Relaxed surfaces of PdZnCu2 (P4/mmm)

Miller indices refer to the conventional cell with roughly a = 3.8 Å, c = 3.6 Å. A slab's termination, or an adsorbate's site, needn't be the most stable one. Unless it was free, the lattice is the bulk crystal's, which may come from another functional.

A (111) slab (8 Cu, 4 Pd and 4 Zn atoms), relaxed in RPBE:
16
Lattice="5.3116 0 0 2.6558 4.7078 0 0 0 20.8586" pbc="T T F"
Zn 2.656 0.02 7.093
Cu 1.349 2.308 7.185
Cu 3.963 2.308 7.185
Pd 2.656 4.676 7.219
Cu 1.332 0.853 9.349
Cu 3.979 0.853 9.349
Pd 5.312 3.214 9.321
Zn 2.656 3.196 9.356
Pd 2.656 1.707 11.537
Zn 5.312 1.725 11.503
Cu 3.988 4.068 11.509
Cu 6.635 4.068 11.509
Pd 5.312 0.245 13.639
Cu 4.005 2.613 13.674
Cu 6.618 2.613 13.674
Zn 2.656 0.193 13.766

A (111) slab with H added as an adsorbate (8 Cu, 1 H, 4 Pd and 4 Zn atoms), relaxed in RPBE with the first 8 atoms held:
17
Lattice="5.3116 0 0 2.6558 4.7078 0 0 0 20.8586" pbc="T T F"
Zn 2.656 0.02 5.843
Cu 1.349 2.308 5.935
Cu 3.963 2.308 5.935
Pd 2.656 4.676 5.969
Cu 1.332 0.853 8.099
Cu 3.979 0.853 8.099
Zn 2.656 3.196 8.106
Pd 5.312 3.214 8.071
Zn 5.312 1.698 10.22
Pd 2.656 1.714 10.29
Cu 3.992 4.056 10.274
Cu 6.632 4.056 10.274
Pd 5.312 0.234 12.421
Zn 2.656 0.198 12.5
Cu 4.001 2.6 12.46
Cu 6.622 2.6 12.46
H 5.312 1.806 13.348

A (111) slab with H added as an adsorbate (8 Cu, 1 H, 4 Pd and 4 Zn atoms), relaxed in RPBE with the first 8 atoms held:
17
Lattice="5.3116 0 0 2.6558 4.7078 0 0 0 20.8586" pbc="T T F"
Zn 2.656 0.02 5.843
Cu 1.349 2.308 5.935
Cu 3.963 2.308 5.935
Pd 2.656 4.676 5.969
Cu 1.332 0.853 8.099
Cu 3.979 0.853 8.099
Zn 2.656 3.196 8.106
Pd 5.312 3.214 8.071
Cu 3.98 4.09 10.248
Cu 6.643 4.09 10.248
Pd 2.656 1.707 10.272
Zn 5.312 1.776 10.302
Pd 5.312 0.303 12.445
Zn 2.656 0.234 12.517
Cu 3.997 2.644 12.495
Cu 6.626 2.644 12.495
H 2.656 3.457 13.329
